Relaxed structures from a DFT study of the Σ33 (714)[11-2] symmetric tilt grain boundary in diamond-cubic Si

They can include metastable forms and reference structures, such as a clean host or a free molecule. Learned potentials proposed many of the starting structures, and made any amorphous part.

One form of the boundary (Si176), relaxed in r2SCAN:
176
Lattice="6.6678 0 0 0 18.0565 0 0 0 29.6168" pbc="T T T"
Si 5.32 6.076 0.02
Si 6.416 17.553 0.226
Si 6.44 4.039 0.394
Si 0.904 10.959 0.473
Si 0.87 15.497 0.551
Si 1.968 8.915 1.001
Si 1.998 4.451 1.062
Si 3.093 15.917 1.206
Si 3.112 2.4 1.328
Si 4.238 9.306 1.485
Si 4.233 13.871 1.48
Si 5.322 7.285 2.044
Si 5.317 2.842 2.088
Si 6.417 0.765 2.228
Si 6.442 14.253 2.229
Si 0.895 12.18 2.452
Si 0.876 7.68 2.73
Si 1.952 1.16 2.935
Si 2.006 5.652 3.116
Si 3.106 12.596 3.073
Si 3.085 17.17 3.217
Si 4.258 10.567 3.423
Si 4.228 6.107 3.807
Si 5.316 17.559 3.854
Si 6.489 10.874 4.085
Si 5.338 4.073 4.17
Si 6.447 15.569 4.211
Si 0.911 8.891 4.754
Si 0.92 4.472 4.873
Si 2.009 15.941 4.901
Si 1.951 2.331 4.975
Si 3.066 13.849 5.017
Si 3.2 9.364 5.115
Si 4.146 2.703 5.696
Si 5.241 14.264 5.716
Si 4.272 7.387 5.824
Si 5.332 0.69 5.86
Si 6.43 12.277 5.892
Si 0.822 1.078 6.626
Si 6.458 7.776 6.617
Si 1.899 12.65 6.639
Si 0.942 5.728 6.966
Si 3.125 10.718 6.964
Si 2.007 17.138 6.96
Si 4.045 0.12 7.714
Si 5.119 11.756 7.686
Si 2.979 6.851 7.75
Si 3.628 2.469 8.018
Si 4.699 14.059 7.998
Si 2.461 9.101 8.516
Si 1.352 2.268 8.593
Si 2.451 13.804 8.573
Si 0.272 4.336 8.84
Si 0.187 8.738 8.843
Si 1.345 15.82 8.822
Si 4.75 3.81 9.58
Si 5.766 10.66 9.573
Si 5.852 15.305 9.551
Si 3.554 5.827 9.838
Si 4.646 17.277 9.786
Si 3.559 10.267 10.24
Si 2.472 12.381 10.466
Si 2.442 16.957 10.525
Si 1.341 0.988 10.638
Si 1.355 5.424 10.614
Si 0.217 7.468 10.869
Si 0.255 11.981 11.144
Si 5.798 0.544 11.348
Si 5.816 14.025 11.517
Si 4.705 2.607 11.639
Si 4.663 7.056 11.563
Si 3.572 13.625 12.146
Si 3.563 9.061 12.187
Si 2.473 2.187 12.315
Si 2.436 15.671 12.49
Si 1.339 4.219 12.638
Si 1.295 8.687 12.631
Si 0.251 10.742 13.13
Si 0.23 15.263 13.192
Si 5.799 3.799 13.343
Si 5.784 17.337 13.379
Si 4.663 5.847 13.601
Si 4.699 10.347 13.811
Si 3.573 16.908 14.115
Si 3.575 12.391 14.163
Si 2.467 0.92 14.335
Si 2.442 5.445 14.298
Si 1.311 7.487 14.632
Si 1.348 11.98 14.828
Si 0.252 0.504 15.034
Si 0.228 14.018 15.202
Si 5.763 7.097 15.281
Si 5.797 2.56 15.359
Si 4.7 9.142 15.809
Si 4.67 13.605 15.871
Si 3.575 2.139 16.015
Si 3.556 15.657 16.136
Si 2.435 4.185 16.288
Si 2.429 8.75 16.293
Si 1.346 10.771 16.852
Si 1.351 15.214 16.896
Si 0.226 3.804 17.037
Si 0.251 17.291 17.037
Si 5.772 5.877 17.26
Si 5.791 10.376 17.539
Si 4.716 16.896 17.743
Si 3.561 5.46 17.881
Si 4.662 12.404 17.924
Si 3.583 0.886 18.025
Si 2.41 7.49 18.231
Si 2.439 11.949 18.615
Si 1.352 0.497 18.662
Si 0.179 7.182 18.894
Si 0.221 2.487 19.019
Si 1.33 13.983 18.979
Si 5.756 9.165 19.563
Si 4.659 2.116 19.71
Si 5.748 13.584 19.681
Si 3.602 4.208 19.825
Si 4.716 15.725 19.784
Si 3.467 8.692 19.923
Si 1.427 3.793 20.524
Si 2.521 15.353 20.505
Si 2.395 10.67 20.633
Si 0.238 5.779 20.701
Si 1.336 17.366 20.669
Si 4.769 5.406 21.448
Si 0.21 10.28 21.425
Si 5.845 16.978 21.434
Si 4.66 0.918 21.768
Si 3.542 7.338 21.773
Si 5.725 12.329 21.775
Si 1.549 6.3 22.495
Si 2.623 17.936 22.523
Si 3.689 11.206 22.559
Si 1.969 3.998 22.806
Si 3.04 15.587 22.827
Si 4.207 8.956 23.324
Si 4.217 4.253 23.382
Si 5.316 15.788 23.401
Si 5.323 2.236 23.63
Si 6.396 13.72 23.649
Si 6.481 9.319 23.651
Si 0.815 2.752 24.36
Si 0.902 7.396 24.381
Si 1.918 14.247 24.388
Si 2.021 0.779 24.595
Si 3.114 12.23 24.646
Si 3.109 7.79 25.049
Si 4.226 1.099 25.333
Si 4.196 5.675 25.274
Si 5.312 12.632 25.423
Si 5.327 17.069 25.446
Si 6.451 10.588 25.678
Si 6.413 6.075 25.952
Si 0.87 17.513 26.156
Si 0.852 4.031 26.325
Si 2.005 11 26.372
Si 1.963 15.45 26.448
Si 3.096 4.431 26.955
Si 3.105 8.996 26.996
Si 4.194 15.87 27.124
Si 4.232 2.385 27.298
Si 5.373 9.37 27.44
Si 5.328 13.838 27.447
Si 6.416 7.314 27.939
Si 6.438 2.794 28
Si 0.884 0.72 28.188
Si 0.869 14.257 28.151
Si 2.005 12.209 28.41
Si 1.969 7.709 28.619
Si 3.095 1.149 28.924
Si 3.093 5.666 28.971
Si 4.226 12.612 29.107
Si 4.201 17.136 29.143
Si 5.356 10.569 29.441

One form of the boundary (Si184), relaxed in r2SCAN:
184
Lattice="6.6678 0 0 0 18.0565 0 0 0 30.8243" pbc="T T T"
Si 5.61 2.06 0.316
Si 4.436 8.72 0.347
Si 5.668 15.761 0.366
Si 1.19 2.496 0.807
Si 0.098 13.754 0.813
Si 0.039 9.176 0.903
Si 1.076 7.016 0.971
Si 2.361 0.544 1.401
Si 2.342 14.259 1.412
Si 3.235 7.25 1.834
Si 4.472 5.256 1.865
Si 3.335 12.197 1.869
Si 4.588 0.877 2.134
Si 5.755 16.922 2.412
Si 5.544 12.597 2.48
Si 6.638 5.728 2.571
Si 1.193 3.679 2.775
Si 6.645 10.584 2.846
Si 1.276 17.429 3.154
Si 2.503 15.475 3.437
Si 3.42 3.947 3.455
Si 1.914 11.772 3.7
Si 2.505 7.309 4.11
Si 4.585 2.101 4.2
Si 4.711 15.861 4.238
Si 0.174 7.219 4.372
Si 0.173 2.565 4.545
Si 5.777 13.78 4.513
Si 5.751 9.276 4.6
Si 1.446 13.93 4.786
Si 2.957 5.248 5.246
Si 0.781 0.344 5.277
Si 3.568 8.86 5.399
Si 2.296 10.731 5.698
Si 1.004 4.174 6.048
Si 5.468 17.226 6.085
Si 4.301 1.191 6.448
Si 6.546 6.141 6.402
Si 0.054 10.449 6.359
Si 5.5 12.49 6.475
Si 4.359 5.741 7.023
Si 2.12 0.814 7.205
Si 3.329 12.082 7.238
Si 2.077 14.053 7.163
Si 3.353 7.765 7.444
Si 1.087 2.816 7.896
Si 1.099 7.333 8.012
Si 6.593 13.804 8.063
Si 5.527 15.938 8.15
Si 5.466 2.344 8.276
Si 6.629 9.327 8.397
Si 3.259 15.491 8.731
Si 4.381 4.353 8.875
Si 4.428 8.949 9.091
Si 2.148 17.541 9.189
Si 3.292 10.966 9.282
Si 2.169 4.001 9.587
Si 6.601 17.131 9.916
Si 1.082 6.051 9.97
Si 1.085 10.598 9.987
Si 6.594 12.644 10.124
Si 5.473 1.113 10.304
Si 5.508 5.604 10.551
Si 4.392 12.252 10.846
Si 3.274 14.323 10.868
Si 3.252 0.689 10.97
Si 4.405 7.637 11.005
Si 2.152 2.72 11.509
Si 2.173 7.274 11.665
Si 1.099 13.902 11.683
Si 1.083 9.341 11.995
Si 6.627 15.937 11.978
Si 6.561 2.321 12.069
Si 5.496 4.371 12.536
Si 5.522 8.91 12.623
Si 4.387 15.52 12.568
Si 4.385 10.973 12.84
Si 3.273 17.537 13.003
Si 3.259 3.971 13.183
Si 2.172 6.027 13.661
Si 2.208 10.569 13.666
Si 1.098 12.667 13.699
Si 1.056 17.166 13.685
Si 6.555 1.097 14.079
Si 6.592 5.591 14.252
Si 5.559 12.252 14.38
Si 5.531 7.669 14.622
Si 4.389 14.297 14.581
Si 4.343 0.657 14.761
Si 3.228 2.674 15.114
Si 2.172 13.978 15.293
Si 3.327 7.258 15.362
Si 1.057 15.997 15.729
Si 1 2.296 15.778
Si 2.232 9.337 15.759
Si 6.569 4.303 16.225
Si 5.478 15.561 16.219
Si 6.629 8.881 16.316
Si 5.592 11.04 16.383
Si 4.325 3.798 16.824
Si 4.306 17.513 16.813
Si 3.433 10.807 17.246
Si 3.333 5.859 17.281
Si 2.196 12.801 17.277
Si 2.079 17.179 17.546
Si 0.913 1.134 17.824
Si 1.123 5.459 17.893
Si 0.03 12.328 17.984
Si 5.475 14.378 18.188
Si 0.023 7.473 18.258
Si 5.392 0.627 18.566
Si 4.165 2.582 18.849
Si 3.248 14.109 18.867
Si 4.754 6.284 19.113
Si 4.163 10.748 19.522
Si 1.956 2.195 19.65
Si 2.083 15.955 19.612
Si 6.494 10.837 19.784
Si 0.891 4.276 19.925
Si 0.917 8.781 20.012
Si 6.494 15.492 19.957
Si 5.222 4.127 20.199
Si 3.711 12.809 20.658
Si 5.887 17.712 20.689
Si 3.099 9.197 20.811
Si 4.372 7.326 21.11
Si 1.199 0.83 21.497
Si 5.664 13.883 21.46
Si 6.613 7.607 21.771
Si 0.121 11.915 21.814
Si 1.167 5.567 21.887
Si 2.367 16.866 21.86
Si 2.309 12.316 22.435
Si 4.591 4.003 22.575
Si 4.547 17.242 22.617
Si 3.339 5.975 22.65
Si 3.315 10.292 22.856
Si 5.581 15.241 23.308
Si 5.569 10.724 23.424
Si 0.075 4.253 23.475
Si 1.14 2.118 23.562
Si 1.201 15.712 23.689
Si 0.039 8.729 23.809
Si 3.409 2.566 24.143
Si 2.287 13.704 24.288
Si 2.24 9.108 24.503
Si 4.519 0.515 24.601
Si 3.376 7.091 24.694
Si 4.498 14.055 24.999
Si 0.067 0.926 25.328
Si 5.583 7.458 25.4
Si 5.586 12.006 25.382
Si 0.074 5.412 25.536
Si 1.194 16.944 25.716
Si 1.16 12.452 25.963
Si 3.394 3.734 26.28
Si 2.276 5.805 26.258
Si 2.263 10.419 26.417
Si 3.415 17.368 26.382
Si 4.516 15.337 26.922
Si 5.569 4.155 27.095
Si 4.494 10.783 27.077
Si 0.041 2.119 27.39
Si 5.584 8.716 27.407
Si 0.106 15.735 27.481
Si 1.172 13.685 27.948
Si 2.281 2.537 27.981
Si 1.146 9.146 28.035
Si 2.283 7.084 28.252
Si 3.395 0.52 28.415
Si 3.409 14.085 28.595
Si 5.612 0.89 29.098
Si 5.57 5.39 29.112
Si 4.46 7.488 29.078
Si 4.495 12.03 29.074
Si 0.113 16.959 29.491
Si 0.075 12.465 29.664
Si 1.109 5.805 29.792
Si 2.279 3.759 29.993
Si 1.136 10.388 30.034
Si 2.325 17.4 30.173
Si 3.44 15.382 30.527
Si 4.496 4.079 30.705
Si 3.341 10.799 30.775

One form of the boundary (Si184), relaxed in r2SCAN:
184
Lattice="6.6678 0 0 0 18.0565 0 0 0 30.9077" pbc="T T T"
Si 5.422 10.429 0.11
Si 6.523 3.773 0.227
Si 6.524 17.358 0.32
Si 0.978 10.821 0.752
Si 0.98 15.336 0.788
Si 2.074 4.186 0.893
Si 2.063 8.745 1.096
Si 3.168 2.134 1.274
Si 3.229 15.751 1.359
Si 4.293 9.171 1.732
Si 4.339 13.713 1.733
Si 5.41 2.546 1.87
Si 5.437 7.12 1.959
Si 6.505 0.526 2.35
Si 6.543 14.124 2.509
Si 0.96 7.499 2.777
Si 0.962 12.028 2.763
Si 2.092 5.427 2.882
Si 2.069 0.907 2.988
Si 3.187 12.46 3.357
Si 3.21 16.96 3.407
Si 4.298 5.863 3.545
Si 4.293 10.41 3.728
Si 5.446 3.822 3.807
Si 5.407 17.425 4.127
Si 6.526 10.737 4.412
Si 1.012 4.123 4.487
Si 6.539 15.42 4.532
Si 0.973 8.701 4.869
Si 2.088 2.106 5.004
Si 2.135 15.8 5.188
Si 3.154 13.688 5.342
Si 4.346 2.593 5.431
Si 3.226 9.207 5.43
Si 4.317 7.106 5.522
Si 5.329 14.106 6.074
Si 5.439 0.641 6.152
Si 6.496 12.091 6.308
Si 6.471 7.285 6.421
Si 1.064 5.305 6.462
Si 1.001 0.946 6.822
Si 1.982 12.529 7.021
Si 3.22 5.866 7.131
Si 4.469 3.886 7.307
Si 2.172 17.048 7.271
Si 3.167 10.55 7.4
Si 4.123 0.242 8.116
Si 0.049 3.981 8.06
Si 5.159 11.666 8.152
Si 4.733 14.017 8.384
Si 5.838 7.343 8.731
Si 1.221 2.132 8.872
Si 3.523 2.513 8.875
Si 3.515 7.224 9.005
Si 2.458 13.79 8.965
Si 2.444 9.279 9.244
Si 1.373 15.855 9.208
Si 6.312 5.266 9.866
Si 5.831 15.384 9.941
Si 0.255 8.907 10.012
Si 5.712 10.851 10.24
Si 4.637 17.397 10.239
Si 4.442 3.972 10.593
Si 3.508 10.475 10.946
Si 2.394 17.091 10.943
Si 3.31 5.987 10.959
Si 2.413 12.57 11.019
Si 1.211 1.118 11.139
Si 1.114 5.699 11.617
Si 0.196 12.199 11.757
Si 5.701 0.669 11.937
Si 0.118 7.745 12.032
Si 5.76 14.251 12.013
Si 4.599 2.696 12.512
Si 4.535 7.238 12.57
Si 3.511 13.851 12.664
Si 2.316 2.298 12.971
Si 3.444 9.286 12.951
Si 2.391 15.911 13.004
Si 1.196 4.318 13.493
Si 1.237 8.951 13.649
Si 0.171 15.5 13.678
Si 0.135 11.003 13.801
Si 5.726 17.55 14.018
Si 5.67 3.917 14.229
Si 4.604 10.568 14.534
Si 4.565 5.982 14.551
Si 3.47 12.63 14.707
Si 3.501 17.135 14.696
Si 2.347 1.105 15.047
Si 2.323 5.562 15.169
Si 1.253 12.23 15.429
Si 1.246 7.628 15.564
Si 0.145 14.284 15.681
Si 0.144 0.698 15.774
Si 5.688 2.721 16.242
Si 5.69 7.236 16.206
Si 4.594 13.871 16.346
Si 4.605 9.312 16.55
Si 3.5 15.922 16.728
Si 3.438 2.305 16.813
Si 2.328 4.344 17.187
Si 2.375 8.885 17.186
Si 1.258 15.51 17.324
Si 1.23 10.936 17.413
Si 0.163 17.531 17.804
Si 0.125 3.933 17.963
Si 5.706 6.029 18.217
Si 5.708 10.557 18.231
Si 4.576 12.63 18.336
Si 4.599 17.15 18.441
Si 3.481 5.597 18.811
Si 3.458 1.096 18.86
Si 2.369 12.193 18.999
Si 2.375 7.647 19.182
Si 1.221 14.234 19.261
Si 1.26 0.632 19.581
Si 0.142 7.32 19.866
Si 5.656 13.933 19.941
Si 0.129 2.636 19.986
Si 5.695 9.356 20.323
Si 4.58 15.95 20.458
Si 4.533 2.256 20.642
Si 3.513 4.368 20.796
Si 3.442 8.85 20.884
Si 2.322 15.464 20.885
Si 2.351 10.95 20.976
Si 1.339 3.95 21.528
Si 1.229 17.416 21.605
Si 0.171 5.965 21.762
Si 0.197 10.771 21.875
Si 5.603 12.752 21.916
Si 5.666 17.11 22.276
Si 4.686 5.527 22.475
Si 3.447 12.19 22.585
Si 4.496 1.008 22.725
Si 2.199 14.171 22.761
Si 3.501 7.506 22.854
Si 6.619 14.075 23.514
Si 1.508 6.39 23.606
Si 2.545 17.814 23.57
Si 1.935 4.04 23.838
Si 0.83 10.714 24.185
Si 3.145 15.544 24.328
Si 5.447 15.925 24.326
Si 4.21 4.267 24.419
Si 3.153 10.833 24.459
Si 5.294 2.202 24.662
Si 4.224 8.777 24.698
Si 0.356 12.791 25.32
Si 0.837 2.673 25.395
Si 6.413 9.15 25.466
Si 2.031 0.66 25.693
Si 0.956 7.206 25.694
Si 2.226 14.085 26.047
Si 4.274 0.965 26.397
Si 3.16 7.581 26.4
Si 3.358 12.07 26.413
Si 4.255 5.486 26.473
Si 5.457 16.939 26.593
Si 5.553 12.358 27.071
Si 6.472 5.857 27.211
Si 0.966 17.387 27.391
Si 0.907 3.806 27.467
Si 6.55 10.311 27.486
Si 2.133 10.818 28.024
Si 2.068 15.36 27.966
Si 3.157 4.205 28.118
Si 3.224 8.771 28.405
Si 4.352 15.758 28.425
Si 4.277 2.145 28.458
Si 5.472 13.739 28.947
Si 6.497 2.557 29.132
Si 5.43 9.106 29.103
Si 6.533 7.053 29.255
Si 0.942 0.507 29.471
Si 0.998 14.139 29.683
Si 2.063 7.489 29.988
Si 2.103 12.075 30.005
Si 3.167 0.922 30.15
Si 3.198 5.426 30.161
Si 4.321 16.952 30.501
Si 4.345 12.494 30.623
Si 5.414 5.827 30.883

The cleaved cell (Si176, net moment 2 μB), relaxed in r2SCAN:
176
Lattice="6.6678 0 0 0 18.0565 0 0 0 42.6168" pbc="T T F"
Si 5.942 13.152 6.232
Si 2.801 10.822 7.277
Si 1.211 12.523 7.367
Si 1.021 5.626 7.549
Si 4.993 11.689 7.799
Si 1.597 17.945 7.9
Si 4.79 14.05 8.133
Si 3.525 2.86 8.228
Si 5.809 6.91 8.17
Si 3.284 6.881 8.403
Si 3.741 0.615 8.488
Si 2.495 13.936 8.72
Si 2.42 9.074 8.804
Si 1.472 1.963 9.122
Si 1.321 15.947 9.208
Si 0.325 4.162 9.317
Si 0.144 8.675 9.393
Si 5.719 10.721 9.794
Si 5.797 15.322 9.83
Si 4.736 3.791 10.043
Si 4.629 17.341 10.213
Si 3.583 5.812 10.482
Si 3.501 10.371 10.502
Si 2.461 12.519 10.727
Si 2.44 16.932 11.014
Si 1.355 5.346 11.112
Si 1.354 0.936 11.244
Si 0.249 7.431 11.416
Si 0.234 12.043 11.406
Si 5.785 14.076 11.847
Si 5.79 0.517 11.852
Si 4.7 2.587 12.101
Si 4.685 7.096 12.106
Si 3.562 9.145 12.508
Si 3.562 13.628 12.514
Si 2.491 2.184 12.852
Si 2.438 15.643 12.952
Si 1.334 8.717 13.087
Si 1.34 4.204 13.155
Si 0.252 10.792 13.44
Si 0.21 15.255 13.584
Si 5.787 3.799 13.808
Si 5.772 17.32 13.859
Si 4.674 5.865 14.11
Si 4.709 10.382 14.169
Si 3.575 12.404 14.545
Si 3.562 16.894 14.582
Si 2.472 0.91 14.84
Si 2.449 5.466 14.781
Si 1.34 7.522 15.093
Si 1.344 11.99 15.194
Si 0.246 0.503 15.501
Si 0.218 14.017 15.602
Si 5.794 7.122 15.749
Si 5.793 2.564 15.825
Si 4.715 9.174 16.195
Si 4.664 13.605 16.28
Si 3.579 2.144 16.5
Si 3.549 15.649 16.59
Si 2.458 8.78 16.736
Si 2.442 4.197 16.76
Si 1.35 10.795 17.246
Si 1.337 15.208 17.319
Si 0.231 3.815 17.495
Si 0.248 17.289 17.493
Si 5.794 5.898 17.722
Si 5.8 10.394 17.945
Si 4.713 16.894 18.194
Si 3.58 5.482 18.334
Si 4.661 12.412 18.343
Si 3.587 0.887 18.496
Si 2.432 7.514 18.673
Si 2.438 11.959 19.031
Si 1.353 0.499 19.116
Si 0.203 7.206 19.344
Si 1.321 13.985 19.407
Si 0.229 2.493 19.472
Si 5.768 9.19 19.987
Si 5.744 13.586 20.115
Si 4.67 2.121 20.166
Si 4.714 15.726 20.229
Si 3.621 4.22 20.27
Si 3.484 8.712 20.367
Si 2.516 15.355 20.939
Si 1.445 3.808 20.962
Si 0.261 5.797 21.145
Si 2.398 10.686 21.064
Si 1.335 17.367 21.118
Si 4.791 5.419 21.888
Si 0.213 10.301 21.866
Si 5.845 16.976 21.879
Si 4.666 0.92 22.216
Si 3.564 7.35 22.212
Si 5.719 12.341 22.22
Si 1.572 6.313 22.938
Si 3.685 11.216 23.004
Si 2.627 17.936 22.967
Si 1.989 4.008 23.242
Si 3.035 15.584 23.262
Si 4.237 4.263 23.819
Si 4.22 8.97 23.763
Si 5.31 15.786 23.843
Si 5.336 2.242 24.069
Si 6.49 9.34 24.105
Si 6.388 13.72 24.107
Si 0.831 2.759 24.789
Si 0.923 7.42 24.815
Si 1.915 14.248 24.826
Si 2.029 0.783 25.038
Si 3.105 12.232 25.102
Si 3.128 7.81 25.491
Si 4.219 5.696 25.703
Si 4.237 1.106 25.768
Si 5.3 12.63 25.887
Si 5.325 17.067 25.882
Si 6.447 10.593 26.157
Si 6.436 6.1 26.379
Si 0.867 17.509 26.591
Si 0.872 4.054 26.741
Si 2 11.007 26.845
Si 1.959 15.443 26.883
Si 3.115 4.448 27.373
Si 3.122 9.011 27.441
Si 4.192 15.869 27.561
Si 4.25 2.405 27.721
Si 5.376 9.38 27.942
Si 5.304 13.828 27.92
Si 6.46 2.822 28.412
Si 6.447 7.324 28.374
Si 0.879 0.739 28.604
Si 0.857 14.24 28.575
Si 1.981 12.192 28.905
Si 1.996 7.73 29.06
Si 3.09 1.159 29.319
Si 3.128 5.692 29.381
Si 4.195 12.604 29.602
Si 4.196 17.152 29.564
Si 5.349 10.571 29.972
Si 5.355 6.082 30.058
Si 6.416 17.568 30.262
Si 6.48 4.032 30.441
Si 0.837 15.514 30.547
Si 0.897 10.947 30.628
Si 2.045 4.493 31.097
Si 2.012 8.902 31.08
Si 3.051 15.93 31.209
Si 3.125 2.413 31.323
Si 4.127 13.882 31.591
Si 4.239 9.351 31.692
Si 5.338 2.754 32.067
Si 5.386 7.288 32.082
Si 6.367 14.284 32.186
Si 6.44 0.673 32.337
Si 0.718 12.237 32.57
Si 0.929 7.743 32.844
Si 1.986 1.235 32.98
Si 2.16 5.636 33.228
Si 3.06 17.163 33.212
Si 2.892 12.726 33.282
Si 3.99 10.685 33.658
Si 4.436 6.073 33.883
Si 5.291 17.315 33.931
Si 5.462 3.87 34.162
Si 6.444 15.28 34.305
Si 1.152 3.799 34.385
Si 6.136 11.353 34.376
Si 0.389 9.083 34.812
Si 2.878 9.009 34.922
Si 3.47 14.244 34.973
Si 1.903 16.147 34.991
Si 2.369 2.005 35.272
Si 5.982 0.754 35.539
Si 4.765 7.746 35.581
Si 5.569 13.512 35.669
Si 4.592 2.594 35.957
Si 1.37 0.121 36.385

The cleaved cell (Si176), relaxed in r2SCAN:
176
Lattice="6.6678 0 0 0 18.0565 0 0 0 42.6168" pbc="T T F"
Si 2.65 11.42 6.645
Si 0.905 5.828 6.96
Si 4.699 14.308 7.398
Si 4.144 0.148 7.507
Si 4.746 12.048 7.516
Si 5.74 7.132 7.569
Si 3.222 7.168 7.798
Si 1.834 17.79 7.856
Si 2.408 9.442 8.153
Si 2.622 13.431 8.152
Si 3.581 2.193 8.323
Si 1.297 2.049 8.504
Si 1.348 15.558 8.533
Si 0.265 4.26 8.668
Si 0.169 8.838 8.787
Si 5.689 10.818 9.271
Si 5.812 15.212 9.267
Si 4.718 3.91 9.442
Si 4.732 17.255 9.595
Si 3.516 5.934 9.817
Si 3.493 10.366 10.024
Si 2.433 12.452 10.298
Si 2.51 16.817 10.28
Si 1.317 5.404 10.482
Si 1.391 0.872 10.59
Si 0.225 7.504 10.783
Si 0.212 12.015 10.931
Si 5.81 0.501 11.217
Si 5.761 14.035 11.306
Si 4.724 2.596 11.486
Si 4.68 7.097 11.507
Si 3.567 9.123 11.983
Si 3.547 13.622 11.993
Si 2.508 2.155 12.209
Si 2.403 15.638 12.333
Si 1.348 4.196 12.503
Si 1.323 8.707 12.516
Si 0.233 10.763 12.928
Si 0.186 15.254 12.997
Si 5.805 3.797 13.21
Si 5.767 17.327 13.251
Si 4.682 5.854 13.504
Si 4.695 10.365 13.641
Si 3.545 16.905 13.949
Si 3.565 12.398 14.01
Si 2.465 0.917 14.23
Si 2.452 5.438 14.164
Si 1.334 7.492 14.503
Si 1.335 11.981 14.648
Si 0.24 0.5 14.9
Si 0.214 14.017 15.025
Si 5.79 2.556 15.226
Si 5.787 7.109 15.162
Si 4.705 9.155 15.646
Si 4.663 13.604 15.716
Si 3.573 2.142 15.897
Si 3.54 15.651 15.975
Si 2.434 4.189 16.156
Si 2.444 8.757 16.157
Si 1.342 10.778 16.685
Si 1.336 15.208 16.732
Si 0.224 3.809 16.898
Si 0.243 17.285 16.896
Si 5.782 5.887 17.133
Si 5.792 10.383 17.383
Si 4.703 16.892 17.588
Si 3.566 5.472 17.74
Si 4.66 12.408 17.774
Si 3.579 0.882 17.895
Si 2.417 7.501 18.096
Si 1.346 0.493 18.521
Si 2.435 11.95 18.457
Si 0.188 7.195 18.76
Si 1.32 13.98 18.821
Si 0.219 2.485 18.876
Si 5.759 9.179 19.416
Si 5.743 13.583 19.535
Si 4.66 2.114 19.57
Si 4.706 15.722 19.631
Si 3.607 4.21 19.676
Si 3.473 8.703 19.787
Si 1.432 3.797 20.371
Si 2.512 15.349 20.353
Si 2.393 10.679 20.488
Si 1.328 17.362 20.526
Si 0.247 5.785 20.559
Si 4.777 5.408 21.296
Si 0.208 10.292 21.285
Si 5.836 16.972 21.284
Si 4.654 0.913 21.623
Si 3.554 7.341 21.63
Si 5.719 12.337 21.638
Si 1.562 6.302 22.35
Si 3.685 11.21 22.421
Si 2.617 17.929 22.379
Si 1.974 3.995 22.652
Si 3.032 15.579 22.677
Si 4.222 4.25 23.225
Si 4.212 8.961 23.183
Si 5.307 15.783 23.254
Si 5.322 2.23 23.479
Si 6.483 9.332 23.517
Si 6.388 13.719 23.519
Si 0.817 2.743 24.197
Si 0.914 7.409 24.227
Si 1.913 14.245 24.248
Si 2.019 0.771 24.452
Si 3.107 12.23 24.515
Si 3.117 7.8 24.911
Si 4.204 5.681 25.109
Si 4.227 1.094 25.181
Si 5.302 12.633 25.299
Si 5.321 17.06 25.299
Si 6.446 10.593 25.558
Si 6.423 6.083 25.779
Si 0.862 17.5 26.012
Si 0.855 4.034 26.15
Si 1.997 11.006 26.25
Si 1.958 15.439 26.312
Si 3.099 4.423 26.771
Si 3.113 9.009 26.861
Si 4.192 15.867 26.986
Si 4.239 2.384 27.14
Si 5.375 9.385 27.338
Si 5.313 13.832 27.331
Si 6.452 2.797 27.827
Si 6.429 7.318 27.763
Si 0.879 0.719 28.033
Si 0.857 14.25 28.019
Si 1.988 12.196 28.304
Si 1.971 7.714 28.467
Si 3.09 1.137 28.75
Si 3.1 5.669 28.769
Si 4.199 12.615 29.004
Si 4.203 17.135 29.003
Si 5.329 6.051 29.419
Si 5.355 10.589 29.357
Si 6.417 17.572 29.709
Si 6.461 4.026 29.842
Si 0.911 10.956 30.025
Si 0.855 15.512 30.014
Si 2.031 4.467 30.487
Si 1.975 8.882 30.493
Si 3.074 15.92 30.671
Si 3.102 2.394 30.756
Si 4.223 9.315 31.009
Si 4.192 13.864 31.003
Si 5.348 7.266 31.417
Si 5.3 2.821 31.506
Si 6.411 14.277 31.676
Si 6.401 0.732 31.768
Si 0.869 12.253 31.98
Si 0.869 7.639 32.217
Si 1.955 1.223 32.422
Si 2.113 5.604 32.606
Si 3.054 12.727 32.73
Si 3.022 17.141 32.69
Si 4.068 10.551 32.996
Si 4.337 6.211 33.268
Si 5.257 17.385 33.344
Si 5.419 3.963 33.618
Si 6.304 11.031 33.593
Si 1.116 3.792 33.818
Si 6.396 15.361 33.757
Si 0.456 8.948 34.155
Si 1.871 16.061 34.443
Si 4.621 8.377 34.54
Si 2.321 2.001 34.724
Si 3.171 13.914 34.821
Si 2.681 9.808 34.936
Si 5.981 0.785 34.967
Si 4.552 2.603 35.345
Si 0.046 12.576 35.264
Si 5.357 14.439 35.692
Si 1.344 0.087 35.806
Si 2.163 12.042 35.972
